Relaxed point defects in La10Bi8O27 (P1)

Each is one defect in a periodic cell, named by the atoms that it adds and removes. Nearby atoms may have rearranged, and its site needn't be the most stable one. Unless it was free, the lattice is the bulk crystal's, which may come from another functional.

La in place of one O atom (Bi16La21O53, charge -1), loosely relaxed in r2SCAN:
90
Lattice="-6.1619 10.1927 -0.0003 -6.1588 3.062 9.7545 10.2822 10.1925 -0.0016" pbc="T T T"
O -2.03 7.93 0.492
O 6.134 8.049 0.568
O 0.018 4.256 0.667
O 2.031 7.942 0.686
O -4.067 11.266 0.67
O -2.143 14.481 0.715
O 4.114 18.031 0.692
O 8.191 11.343 0.821
O -0.06 11.363 0.793
O 4.135 11.375 0.808
O 2.093 14.427 0.786
O 6.127 14.382 0.755
O -3.933 6.565 2.347
O -2.024 10.232 2.299
O 0.013 6.605 2.399
O 4.121 6.659 2.401
O -6.18 10.241 2.355
O 2.014 10.433 2.441
O 1.868 16.814 2.401
O 6.172 10.455 2.49
Bi -0.441 4.536 2.741
Bi -4.088 10.916 2.777
Bi 6.2 14.748 2.79
Bi -1.619 14.785 2.767
Bi 2.016 14.795 2.823
La -1.996 7.914 2.932
Bi -0.072 11.101 2.92
Bi 8.263 11.072 2.948
La 2.046 7.952 3.002
Bi 4.108 11.172 2.97
La 4.114 17.941 2.978
La -0.044 18.235 2.965
O 4.113 15.228 3.135
O -4.114 9.015 3.707
O 4.069 9.191 3.749
O 2.083 19.314 3.826
O -0.008 9.171 3.856
La -4.103 13.333 4.583
O -2.096 7.479 5.411
O -0.056 17.645 5.391
O -6.108 7.417 5.469
O 2.074 7.526 5.46
O -4.125 11.509 5.726
O 4.093 11.301 6.025
La -4.1 8.808 6.208
La 2.055 18.695 6.242
La -2.042 19.034 6.238
Bi -2.052 5.491 6.312
La -0.048 8.622 6.299
Bi 4.172 15.63 6.27
Bi -0.089 15.663 6.289
Bi -4.093 15.825 6.41
Bi -0.037 22.208 6.436
Bi -6.384 12.031 6.471
Bi -1.866 12.093 6.517
Bi 2.08 12.061 6.475
O 2.054 16.271 6.748
O -4.092 6.202 6.836
O 0.27 20.177 6.818
O -6.361 9.973 6.872
O -1.917 10.024 6.911
O 1.774 10.039 6.881
O -6.169 16.488 6.934
O -2.073 16.521 6.925
O -8.287 12.804 7.037
O 0.043 12.816 7.096
O -6.164 5.208 8.417
O -8.207 15.521 8.444
O -0.011 15.541 8.418
O -10.526 12.186 8.511
O -5.941 12.278 8.497
O -4.121 15.48 8.504
O -8.241 8.529 8.646
O -4.117 8.68 8.555
O -2.274 12.292 8.555
O 2.283 12.255 8.55
O -2.063 18.906 8.588
O -0.012 8.644 8.74
La -4.119 6.403 9.307
La 2.083 16.53 9.296
La -2.05 16.635 9.338
La -6.211 16.621 9.392
La -6.156 9.813 9.476
La -2.085 9.864 9.522
La -8.211 13.223 9.455
La -0.015 13.294 9.533
La 0.029 20.017 9.452
La -4.135 20.061 9.476
La 4.112 13.204 9.695
La -4.115 13.294 9.732

La in place of one O atom (Bi16La21O53, charge -3), loosely relaxed in r2SCAN:
90
Lattice="-6.1619 10.1927 -0.0003 -6.1588 3.062 9.7545 10.2822 10.1925 -0.0016" pbc="T T T"
La -6.166 10.209 0.212
O -2.073 8.032 0.479
O 6.151 7.982 0.493
O 0.064 4.266 0.667
O 1.933 7.89 0.651
O 8.033 11.189 0.742
O 4.036 11.335 0.716
O -3.989 11.398 0.674
O -2.059 14.525 0.74
O -0.068 11.404 0.778
O 2.061 14.463 0.817
O 6.156 14.091 0.861
O 4.11 18.14 0.916
O -3.836 6.378 2.158
O 4.19 6.685 2.24
O 5.95 10.276 2.318
O 1.995 10.357 2.342
O -0.227 6.565 2.45
O -1.988 10.397 2.448
O -6.302 11.443 2.526
O 1.84 16.844 2.462
Bi -0.093 4.492 2.742
Bi -3.417 4.225 2.839
Bi -3.661 11.743 2.757
Bi -2.172 14.68 2.845
La -2.137 7.98 2.933
Bi 0.03 11.103 2.923
Bi 4.019 11.123 2.9
Bi 7.849 11.358 2.877
Bi 1.783 14.781 2.854
La -0.194 18.17 2.892
La 2.004 7.764 2.987
La 4.375 17.124 2.975
O 2.091 5.246 3.341
O 3.745 14.82 3.436
O -4.345 8.683 3.801
O 3.982 9.141 3.797
O 0.006 9.162 3.819
La -5.871 10.228 4.433
O -6.298 7.249 5.324
O 0.023 17.643 5.317
O -2.053 7.465 5.379
O 2.096 7.54 5.489
O -4.281 11.288 5.66
O 4.146 11.336 6.013
La 0.005 8.621 6.239
La -2.085 19.029 6.242
Bi -2.015 5.413 6.295
La -3.962 8.566 6.319
Bi 4.101 15.512 6.323
Bi -4.088 15.699 6.282
Bi -0.088 15.665 6.275
Bi -2.169 12.023 6.447
Bi -6.241 12.703 6.395
Bi 2.09 12.097 6.528
La 2.056 18.607 6.464
Bi -0.003 22.187 6.485
O -4.159 6.131 6.815
O -1.94 9.981 6.818
O -6.113 16.452 6.812
O -6.27 9.553 6.872
O 1.858 10.045 6.887
O 2.038 16.229 6.905
O -1.996 16.503 6.882
O 0.287 20.148 6.913
O -0.071 12.552 6.951
O -8.339 13.282 7.05
O -0.033 15.442 8.406
O -8.18 15.691 8.415
O -6.171 5.117 8.512
O -6.074 12.162 8.473
O -2.378 12.213 8.517
O -4.081 15.492 8.463
O -4.02 8.633 8.612
O -10.548 12.234 8.57
O 2.329 12.275 8.595
O -8.325 8.479 8.748
O 0.042 8.634 8.673
O -2.058 18.924 8.666
La -4.115 6.389 9.298
La -6.164 9.844 9.328
La -6.133 16.608 9.291
La -0.11 13.212 9.418
La -8.221 13.266 9.424
La 2.043 16.43 9.431
La -2.042 16.592 9.364
La -2.076 9.807 9.528
La 0.052 20.045 9.486
La -4.146 20.085 9.477
La -4.197 13.248 9.652

La in place of one O atom (Bi16La21O53, charge +2, atomic moments summing to 0.7 μB), loosely relaxed in r2SCAN:
90
Lattice="-6.1619 10.1927 -0.0003 -6.1588 3.062 9.7545 10.2822 10.1925 -0.0016" pbc="T T T"
La 2.037 10.17 0.004
La -6.126 10.144 0.085
O -2.044 7.952 0.549
O 6.126 7.959 0.532
O 8.152 11.237 0.642
O -3.982 11.34 0.729
O 6.217 14.345 0.739
O 0.055 4.201 0.769
O 2.035 7.845 0.767
O 0.009 11.379 0.79
O 4.078 11.357 0.759
O -2.15 14.362 0.845
O 2.014 14.407 0.786
O 4.138 18.107 0.873
O -1.897 10.318 2.337
O 5.999 10.302 2.318
O -3.857 6.441 2.384
O -0.163 6.537 2.424
O 4.295 6.573 2.4
O 2.033 10.332 2.416
O 1.877 16.761 2.539
O -6.039 11.458 2.629
Bi 7.83 11.41 2.721
Bi -3.726 4.265 2.805
Bi -0.048 4.473 2.823
Bi -3.768 11.349 2.812
Bi 1.998 14.679 2.821
Bi 0.053 11.078 2.938
Bi 4.049 11.12 2.939
Bi -2.11 14.763 2.858
La 4.301 17.243 2.915
La -0.103 18.202 2.923
La -2.028 7.989 2.951
La 2.049 7.821 3.076
O 4.055 14.879 3.088
O -4.112 15.19 3.22
O -4.196 9.281 3.426
O 4.048 9.122 3.789
O 0.057 9.136 3.858
La -6.223 9.999 4.362
O -6.213 7.711 5.346
O -2.045 7.493 5.365
O 0.02 17.669 5.365
O 2.099 7.425 5.505
O -4.781 10.862 5.872
O -7.601 10.841 6.044
O 4.187 11.403 6.043
Bi -2.084 5.397 6.299
La 0.018 8.531 6.261
La -3.833 8.663 6.308
Bi -4.041 15.633 6.281
Bi -0.048 15.647 6.278
Bi 4.12 15.695 6.307
La -2.084 19.027 6.285
Bi 2.142 12.029 6.494
Bi -2.093 12.051 6.55
Bi -6.291 12.481 6.542
La 1.874 18.71 6.463
Bi 0.138 22.067 6.528
O -4.191 6.264 6.799
O -6.143 16.25 6.758
O -2.011 16.407 6.843
O -1.87 10.001 6.852
O 1.851 9.989 6.873
O -0.129 12.702 6.885
O 2.092 16.352 6.861
O -8.248 13.331 7.076
O 0.08 20.012 7.093
O -6.142 5.09 8.413
O -4.093 15.385 8.429
O 0.022 15.482 8.398
O -8.25 15.713 8.409
O -4.12 8.676 8.586
O -6.033 12.081 8.567
O -10.431 12.192 8.595
O -2.305 12.177 8.612
O 2.291 12.228 8.57
O -8.101 8.559 8.687
O -0.021 8.565 8.687
O -2.146 18.858 8.678
La -4.139 6.382 9.284
La -6.149 16.513 9.274
La -2.055 16.576 9.334
La -0.062 13.201 9.409
La 2.092 16.47 9.354
La -4.177 20.013 9.444
La -2.045 9.803 9.532
La -8.213 13.224 9.491
La 0.077 19.992 9.545
La -6.126 9.813 9.692

La in place of one O atom (Bi16La21O53, charge +4, atomic moments summing to 0.6 μB), loosely relaxed in r2SCAN:
90
Lattice="-6.1619 10.1927 -0.0003 -6.1588 3.062 9.7545 10.2822 10.1925 -0.0016" pbc="T T T"
La 2.035 10.188 0.005
O -2.095 7.941 0.611
O 6.094 8.021 0.567
O -0.2 4.261 0.736
O 7.953 11.177 0.691
O 6.145 14.338 0.694
O 2.031 7.933 0.753
O -4.144 11.307 0.776
O -0.022 11.364 0.822
O 2.101 14.265 0.76
O -1.854 14.529 0.778
O 4.064 18.058 0.768
O 4.349 11.24 0.885
O -1.998 10.414 2.401
O -4.125 14.168 2.447
O -3.915 6.391 2.494
O -0.02 6.569 2.468
O 2.043 10.5 2.491
O 1.818 16.597 2.491
O 4.056 6.574 2.558
Bi 7.861 11.473 2.729
O -6.44 11.591 2.748
Bi 6.259 14.512 2.748
Bi -0.054 4.46 2.792
Bi -3.882 11.329 2.837
Bi 2.051 14.551 2.784
Bi -2.118 14.709 2.794
La 4.161 17.392 2.872
La -0.028 18.123 2.908
La -2.074 8.015 2.989
La 2.044 8.008 3.042
Bi -0.027 11.188 2.956
Bi 3.971 11.306 2.997
O 4.098 14.948 3.084
O -4.391 9.227 3.268
O 1.882 19.629 3.431
O 4.314 9.331 3.603
O 0.002 9.227 3.805
La -6.246 10.032 4.502
O -0.066 17.648 5.327
O 2.071 7.43 5.394
O -2.089 7.534 5.361
O -6.196 7.708 5.397
O 4.179 11.435 5.896
O -4.763 10.856 6.044
O -7.67 10.929 6.125
La -0.005 8.547 6.235
Bi -4.082 15.643 6.227
Bi -0.092 15.629 6.18
La -2.088 19.03 6.231
Bi 4.117 15.731 6.332
La 1.795 18.719 6.35
Bi -2.135 5.402 6.392
La -3.872 8.613 6.418
Bi 2.121 12.016 6.367
Bi -2.189 11.974 6.488
Bi 0.135 22.088 6.501
Bi -6.31 12.513 6.624
O 1.88 9.983 6.786
O -0.185 12.617 6.752
O -6.153 16.284 6.781
O -2.066 16.386 6.767
O 2.042 16.357 6.776
O -4.214 6.271 6.932
O -1.906 9.959 6.946
O 0.015 20.031 7.047
O -8.268 13.379 7.132
O -0.019 15.456 8.298
O -4.074 15.301 8.362
O -6.211 5.12 8.45
O -2.353 12.24 8.54
O 2.265 12.251 8.453
O -8.289 15.727 8.51
O -8.201 8.584 8.616
O 0.075 8.594 8.642
O -10.47 12.187 8.577
O -2.163 18.809 8.584
O -4.135 8.663 8.717
O -6.09 12.129 8.653
La -0.069 13.147 9.159
La -2.048 16.538 9.23
La -6.14 16.529 9.261
La 2.033 16.495 9.253
La -4.162 19.994 9.36
La -4.174 6.416 9.462
La -2.065 9.82 9.55
La -8.265 13.246 9.533
La 0.053 19.992 9.482
La -6.176 9.828 9.697
La -2.076 23.372 9.746

La in place of one O atom (Bi16La21O53, charge -2, atomic moments summing to 0.5 μB), loosely relaxed in r2SCAN:
90
Lattice="-6.1619 10.1927 -0.0003 -6.1588 3.062 9.7545 10.2822 10.1925 -0.0016" pbc="T T T"
O -2.052 7.931 0.486
O 0.016 4.309 0.625
O 6.164 8.052 0.566
O 2.027 7.95 0.689
O -4.066 11.257 0.664
O -2.134 14.55 0.658
O 4.117 18.034 0.692
O 8.187 11.34 0.823
O -0.059 11.363 0.796
O 4.135 11.381 0.812
O 2.093 14.423 0.797
O 6.123 14.374 0.761
O -3.933 6.554 2.343
O 0.002 6.617 2.346
O -2.016 10.22 2.295
O 4.124 6.67 2.351
O -6.186 10.24 2.359
O 2.016 10.429 2.446
O 1.87 16.81 2.404
O 6.166 10.447 2.49
Bi -0.374 4.514 2.763
Bi -4.081 10.923 2.775
Bi 6.208 14.739 2.795
Bi -1.697 14.753 2.792
Bi 2.006 14.791 2.832
La -1.992 7.9 2.932
Bi -0.081 11.098 2.923
Bi 8.265 11.071 2.95
La 2.043 7.919 2.997
Bi 4.104 11.165 2.974
La 4.118 17.94 2.981
La -0.054 18.218 2.959
O 4.113 15.212 3.145
O -4.114 8.999 3.693
O 4.064 9.183 3.754
O 2.082 19.305 3.824
O -0.005 9.159 3.857
La -4.067 13.336 4.583
O -2.099 7.487 5.415
O -0.057 17.651 5.393
O -6.106 7.422 5.467
O 2.078 7.547 5.487
O -4.126 11.424 5.738
O 4.091 11.312 6.022
La -4.099 8.839 6.2
La 2.051 18.697 6.239
La -2.049 19.034 6.237
Bi -2.05 5.497 6.312
La -0.042 8.621 6.3
Bi 4.18 15.637 6.281
Bi -0.096 15.666 6.284
Bi -4.098 15.809 6.381
Bi -0.033 22.211 6.429
Bi -6.352 12.038 6.487
Bi -1.898 12.102 6.538
Bi 2.076 12.075 6.472
O 2.061 16.279 6.754
O 0.262 20.18 6.81
O -4.094 6.204 6.853
O -6.383 9.984 6.871
O -1.899 10.034 6.914
O 1.777 10.055 6.879
O -6.177 16.485 6.934
O -2.071 16.512 6.922
O -8.277 12.781 7.029
O 0.031 12.807 7.086
O -6.166 5.203 8.428
O -8.208 15.512 8.45
O -0.01 15.537 8.424
O -4.12 8.697 8.545
O -10.529 12.192 8.502
O -5.942 12.276 8.518
O 2.283 12.272 8.545
O -4.123 15.493 8.502
O -8.273 8.529 8.64
O -2.265 12.29 8.585
O -2.065 18.904 8.586
O 0.022 8.648 8.734
La -4.113 6.428 9.326
La 2.091 16.538 9.306
La -2.057 16.63 9.332
La -6.218 16.627 9.397
La 0.03 20.015 9.45
La -6.155 9.805 9.492
La -2.083 9.849 9.538
La -8.213 13.221 9.451
La -0.012 13.295 9.531
La -4.134 20.065 9.476
La 4.115 13.21 9.7
La -4.117 13.301 9.741

Bi in place of one O atom (Bi17La20O53, charge +1), loosely relaxed in r2SCAN:
90
Lattice="-6.1619 10.1927 -0.0003 -6.1588 3.062 9.7545 10.2822 10.1925 -0.0016" pbc="T T T"
O -2.011 7.99 0.527
O 6.108 8.031 0.555
O 0.009 4.226 0.701
O 2.041 7.938 0.716
O -4.07 11.338 0.716
O -2.113 14.45 0.713
O 4.103 18.063 0.711
O -0.066 11.389 0.803
O 4.144 11.392 0.785
O 8.188 11.37 0.813
O 2.092 14.362 0.785
O 6.121 14.365 0.766
O -3.876 6.544 2.376
O -6.173 10.36 2.393
O -2.055 10.394 2.4
O 1.816 16.77 2.402
O -0.003 6.609 2.47
O 4.114 6.636 2.462
O 2.016 10.499 2.454
O 6.178 10.492 2.47
Bi -0.407 4.594 2.688
Bi -1.673 14.816 2.698
Bi -4.115 10.983 2.823
Bi 6.13 14.748 2.786
Bi 2.076 14.771 2.802
La -2.013 8.026 2.945
Bi 8.225 11.12 2.934
Bi -0.039 11.171 2.929
Bi 4.127 11.218 2.949
La 2.051 8.044 3.009
La 4.091 18.003 2.986
La -0.028 18.297 2.958
O 4.106 15.249 3.106
O -4.138 9.056 3.668
O 4.077 9.23 3.707
O -0.003 9.231 3.83
O 2.087 19.347 3.787
Bi -4.12 13.651 4.219
O -6.131 7.418 5.44
O -2.088 7.477 5.379
O 2.094 7.582 5.425
O -0.054 17.668 5.37
O -4.122 11.223 5.908
O 4.109 11.348 6.004
Bi -2.091 5.483 6.248
La -4.115 8.826 6.207
Bi 4.152 15.632 6.24
Bi -0.05 15.675 6.23
La 2.047 18.738 6.25
La -2.026 19.121 6.23
La -0.035 8.643 6.286
Bi -4.07 15.876 6.336
Bi -6.188 11.992 6.479
Bi -2.064 12.019 6.511
Bi 2.046 12.079 6.482
Bi 0.008 22.249 6.46
O 2.044 16.297 6.73
O -4.108 6.155 6.794
O -6.14 16.416 6.801
O -2.064 16.46 6.834
O -6.414 9.953 6.922
O 1.808 10.04 6.891
O 0.259 20.203 6.853
O -1.862 9.978 6.953
O -0.032 12.695 7.036
O -8.206 12.758 7.017
O -6.172 5.224 8.391
O -4.105 15.437 8.409
O -8.203 15.549 8.378
O -0.02 15.528 8.36
O -10.496 12.234 8.543
O -5.906 12.265 8.54
O -4.128 8.667 8.577
O -2.317 12.269 8.574
O 2.26 12.277 8.565
O -2.051 18.891 8.581
O -8.258 8.536 8.679
O 0.024 8.587 8.714
La -4.126 6.385 9.241
La 2.053 16.502 9.231
La -6.181 16.562 9.288
La -2.034 16.619 9.29
La -6.157 9.864 9.433
La -8.209 13.231 9.403
La -0.033 13.259 9.449
La 0.043 20.04 9.448
La -4.139 20.071 9.45
La -2.087 9.882 9.471
La 4.109 13.228 9.698
La -4.107 13.298 9.75

Bi in place of one O atom (Bi17La20O53, charge +3), relaxed in r2SCAN:
90
Lattice="-6.1619 10.1927 -0.0003 -6.1588 3.062 9.7545 10.2822 10.1925 -0.0016" pbc="T T T"
La 2.096 10.148 0.059
O -2.086 8.021 0.536
O 6.116 8.016 0.564
O 2.179 7.92 0.733
O 6.187 14.258 0.687
O -2.127 14.401 0.743
O 4.129 18.117 0.716
O -0.031 4.14 0.783
O 0.022 11.333 0.793
O -4.088 11.351 0.776
O 8.17 11.434 0.844
O 1.918 14.341 0.804
O 4.129 11.369 0.897
O -3.907 6.503 2.334
O -0.114 6.617 2.358
O -6.196 10.421 2.414
O 2.04 10.342 2.456
O -2.025 10.447 2.452
O 6.175 10.514 2.528
O -1.876 16.725 2.5
O 1.845 16.741 2.486
Bi 6.176 14.703 2.718
Bi -0.032 4.615 2.785
Bi -2.11 14.71 2.795
Bi 2.049 14.733 2.824
O 4.118 15.028 2.81
Bi 0.012 11.099 2.941
La 2.102 7.878 3.041
La -2.066 8.055 2.955
Bi -4.119 11.126 2.951
Bi 4.078 11.154 3.041
Bi 8.262 11.169 2.992
La 4.097 18.092 2.987
La -0.015 18.301 2.992
O -4.149 15.071 3.176
O -4.162 9.113 3.691
O 4.061 9.168 3.822
O 2.11 19.398 3.803
O 0.021 9.156 3.893
O -2.163 7.332 5.284
O 0.03 17.906 5.304
O -6.205 7.409 5.419
O -3.948 17.463 5.521
O -3.919 11.307 5.788
Bi 0.249 15.838 5.865
Bi -4.467 15.512 6.057
Bi -2.238 5.389 6.205
La -4.165 8.713 6.214
O 3.998 11.425 6.17
Bi -1.937 11.538 6.227
La -0.029 8.462 6.268
Bi 4.09 15.649 6.253
La 2.073 18.915 6.271
La -1.989 19.007 6.316
Bi 2.024 11.961 6.545
Bi -6.112 12.08 6.528
Bi 0.005 22.272 6.521
O -6.339 16.288 6.737
O -4.206 6.159 6.792
O -6.27 10.023 6.831
O 2.012 16.48 6.841
O 1.739 9.929 6.911
O 0.153 20.223 6.931
O -1.976 9.594 6.997
O -8.165 12.529 7.005
O -1.207 16.579 7.265
O 0.298 14.174 7.453
Bi -1.9 14.393 7.498
O -4.085 15.559 8.186
O -2.094 12.102 8.281
O -6.225 5.217 8.384
O -8.294 15.471 8.351
O -4.214 8.622 8.618
O 2.14 12.208 8.621
O -10.474 12.312 8.581
O -5.856 12.253 8.591
O 0.004 8.508 8.714
O -8.154 8.615 8.699
O -2.171 18.909 8.679
La -4.144 6.345 9.279
La -6.229 16.481 9.26
La 2.134 16.591 9.274
La -2.054 9.741 9.491
La -6.156 9.862 9.458
La -8.242 13.25 9.494
La -2.163 16.782 9.532
La -4.204 20.033 9.484
La 0.037 20.122 9.492
La 0.09 13.261 9.747
La 4.107 13.256 9.746

Bi in place of one O atom (Bi17La20O53, charge +5), loosely relaxed in r2SCAN:
90
Lattice="-6.1619 10.1927 -0.0003 -6.1588 3.062 9.7545 10.2822 10.1925 -0.0016" pbc="T T T"
La 0.014 0.053 0.029
La 2.059 10.099 0.062
O -2.13 8.027 0.596
O 6.188 7.96 0.569
O 2.17 7.902 0.749
O -2.113 14.395 0.748
O 6.291 14.388 0.719
O 4.065 18.173 0.745
O -0.001 4.182 0.778
O 0.04 11.31 0.802
O -4.069 11.361 0.801
O 8.183 11.444 0.839
O 1.823 14.421 0.805
O -0.15 6.622 2.387
O 2.184 10.435 2.425
O 6.068 10.517 2.444
O -4.128 6.559 2.452
O -6.219 10.524 2.49
O -2.001 10.477 2.501
O 4.095 14.345 2.519
O -1.831 16.724 2.467
O 1.996 16.743 2.611
Bi -0.007 4.62 2.789
Bi -2.104 14.72 2.785
Bi 2.037 14.713 2.844
Bi 6.156 14.734 2.766
Bi 0.041 11.111 2.941
La 2.113 7.835 3.041
La -2.083 8.072 2.984
Bi -4.102 11.186 2.979
Bi 8.196 11.231 2.99
La 4.074 18.231 3.031
La -0.002 18.278 3.007
O 2.033 4.987 3.157
Bi 4.077 11.103 3.382
O -4.146 9.181 3.722
O 2.027 19.476 3.826
O 4.074 9.086 3.923
O 0.094 9.164 3.859
O -2.138 7.337 5.314
O 0.021 17.869 5.341
O -6.241 7.439 5.455
O -3.958 17.443 5.545
O 3.914 11.396 5.712
O -3.957 11.346 5.792
Bi 0.263 15.835 5.92
Bi -4.504 15.513 6.088
Bi -2.263 5.392 6.204
La -4.183 8.717 6.228
Bi -1.973 11.529 6.209
La -0.008 8.458 6.266
Bi 4.079 15.675 6.272
La 2.047 18.948 6.305
La -1.992 18.91 6.361
Bi 1.982 11.905 6.47
Bi -6.115 12.073 6.538
Bi 0.021 22.283 6.564
O -6.329 16.262 6.744
O -4.213 6.181 6.786
O -6.264 10.021 6.838
O 1.822 9.887 6.935
O 1.991 16.465 6.899
O 0.064 20.229 6.947
O -1.95 9.626 6.96
O -8.198 12.445 7.017
O -1.225 16.469 7.342
O 0.17 14.061 7.457
Bi -1.958 14.372 7.531
O -2.166 12.147 8.245
O -4.025 15.499 8.196
O -8.295 15.462 8.345
O -6.213 5.244 8.393
O 2.265 12.215 8.515
O -4.175 8.638 8.619
O -5.889 12.248 8.61
O -10.496 12.311 8.612
O -0.026 8.492 8.664
O -8.145 8.659 8.692
O -2.124 18.924 8.729
La -4.134 6.359 9.281
La -6.232 16.485 9.272
La 2.152 16.649 9.32
La -2.038 9.725 9.481
La -6.159 9.853 9.471
La -8.247 13.252 9.532
La -4.169 20.034 9.495
La 0.009 20.145 9.542
O -1.851 14.493 9.641
La 0.234 13.197 9.707
La -2.137 16.886 9.695

Bi in place of one O atom (Bi17La20O53, charge -1), loosely relaxed in r2SCAN:
90
Lattice="-6.1619 10.1927 -0.0003 -6.1588 3.062 9.7545 10.2822 10.1925 -0.0016" pbc="T T T"
La 2.05 10.235 0.027
O -2.055 7.971 0.508
O 6.149 8.038 0.548
O -0.039 4.302 0.593
O -2.075 14.538 0.629
O 2.046 7.916 0.716
O -4.081 11.325 0.732
O 4.12 18.047 0.732
O 4.156 11.343 0.826
O -0.068 11.38 0.836
O 8.181 11.374 0.83
O 6.122 14.298 0.812
O 2.1 14.417 0.857
O -3.888 6.492 2.347
O -0.046 6.652 2.348
O 4.174 6.7 2.354
O -6.227 10.282 2.409
O -2.016 10.31 2.402
O 2.01 10.447 2.488
O 6.183 10.494 2.518
O 1.847 16.792 2.46
Bi -0.397 4.617 2.615
Bi -1.679 14.861 2.645
Bi 6.153 14.713 2.821
Bi -4.116 10.923 2.91
Bi 2.063 14.792 2.87
La -2.034 7.985 2.963
La 2.051 7.96 3.023
Bi -0.055 11.114 2.96
Bi 8.244 11.107 2.957
Bi 4.113 11.188 2.987
La 4.108 17.991 3.02
La -0.02 18.302 2.964
O 4.117 15.168 3.188
O -4.148 8.882 3.75
O 4.072 9.198 3.732
O 2.072 19.341 3.849
O 0.014 9.168 3.868
Bi -4.125 13.96 3.911
O -0.056 17.643 5.347
O -2.076 7.435 5.403
O 2.102 7.513 5.442
O -6.143 7.378 5.487
O -4.121 11.184 5.974
O 4.106 11.33 5.986
La -4.105 8.767 6.215
La -2.047 19.071 6.242
Bi -2.062 5.45 6.306
La -0.009 8.59 6.299
Bi 4.156 15.599 6.283
Bi -0.086 15.66 6.261
La 2.03 18.713 6.255
Bi -4.055 15.778 6.434
Bi -6.163 11.999 6.462
Bi -2.09 12.015 6.472
Bi 2.043 12.067 6.485
Bi 0.013 22.227 6.459
O 2.027 16.26 6.745
O -4.102 6.121 6.842
O 0.239 20.181 6.849
O -6.445 9.964 6.903
O -1.822 9.981 6.928
O 1.817 10.027 6.898
O -6.176 16.399 6.887
O -2.017 16.498 6.914
O -8.212 12.733 7.031
O -0.03 12.704 7.031
O -6.178 5.209 8.428
O -8.216 15.514 8.44
O -0.017 15.491 8.4
O -10.517 12.22 8.535
O -5.896 12.279 8.528
O -2.332 12.29 8.538
O -4.12 8.66 8.581
O 2.28 12.281 8.561
O -4.091 15.476 8.632
O -2.066 18.888 8.606
O -8.314 8.521 8.666
O 0.074 8.594 8.725
La 2.041 16.49 9.241
La -4.12 6.377 9.31
La -6.164 16.561 9.336
La -2.047 16.602 9.343
La -6.163 9.86 9.424
La -8.231 13.227 9.436
La -0.031 13.252 9.439
La -2.082 9.881 9.457
La 0.032 20.033 9.452
La -4.129 20.063 9.464
La -2.039 23.418 9.738

Bi in place of one O atom (Bi17La20O53, charge -3), relaxed in r2SCAN:
90
Lattice="-6.1619 10.1927 -0.0003 -6.1588 3.062 9.7545 10.2822 10.1925 -0.0016" pbc="T T T"
O -2.06 7.949 0.514
O 6.147 8.062 0.509
O -2.089 14.574 0.58
O -0.055 4.194 0.723
O 2.022 7.906 0.685
O 6.108 14.401 0.721
O 4.107 18.07 0.698
O -4.104 11.322 0.756
O -0.092 11.315 0.803
O 4.146 11.318 0.79
O 8.14 11.364 0.817
O 2.172 14.347 0.926
O -3.991 6.587 2.301
O 4.157 6.761 2.322
O -6.261 10.301 2.387
O -2.074 10.3 2.406
O 1.996 10.415 2.426
O 1.836 16.837 2.395
O -0.032 6.587 2.45
O 6.15 10.518 2.525
Bi -1.277 14.968 2.516
Bi -0.483 4.546 2.754
Bi -3.943 4.555 2.759
Bi -4.133 10.997 2.93
Bi -0.093 11.102 2.935
Bi 8.227 11.123 2.949
Bi 4.069 11.199 2.944
Bi 2.144 14.853 2.931
La -2.068 7.937 2.953
La 2.037 7.94 3.007
La 4.126 17.969 3.009
La -0.037 18.321 2.956
O 4.135 15.37 3.27
O -4.158 8.965 3.782
O 4.049 9.231 3.752
O -0.023 9.156 3.852
O 2.046 19.374 3.863
Bi -3.259 13.817 4.097
O -2.117 7.369 5.329
O -0.092 17.688 5.339
O 2.077 7.519 5.425
O -6.156 7.398 5.502
O -4.025 11.238 6.06
O 4.071 11.33 6.094
La 2.006 18.697 6.241
La -2.041 19.026 6.218
Bi -2.113 5.424 6.314
La -0.057 8.536 6.291
La -4.122 8.749 6.25
Bi -0.125 15.571 6.287
Bi 4.134 15.614 6.282
Bi -1.927 11.801 6.404
Bi 2.037 12.109 6.442
Bi -4.084 15.759 6.378
Bi -6.131 12.006 6.467
Bi 0.002 22.221 6.468
O -6.422 9.974 6.849
O 1.652 10.107 6.849
O 2.03 16.257 6.753
O -4.116 6.157 6.875
O -6.263 16.392 6.895
O -2.086 16.467 6.909
O 0.224 20.18 6.858
O -8.202 12.681 7.005
O -0.001 13.131 6.954
O -1.949 9.678 7.097
O -6.186 5.207 8.442
O -2.266 12.251 8.448
O -0.041 15.583 8.43
O -10.507 12.24 8.543
O -5.923 12.251 8.536
O 2.239 12.304 8.524
O -8.248 15.459 8.46
O -4.258 8.633 8.628
O -4.116 15.431 8.59
O -2.093 18.899 8.576
O -8.265 8.545 8.659
O 0.19 8.536 8.736
La -6.164 16.533 9.334
La 2.04 16.529 9.283
La -2.074 16.617 9.34
La -4.136 6.377 9.36
La -8.244 13.208 9.442
La -0.041 13.28 9.385
La -6.2 9.812 9.459
La -2.133 9.849 9.482
La -0.006 20.02 9.468
La -4.16 20.078 9.467
La 4.098 13.236 9.734
La -4.101 13.257 9.719
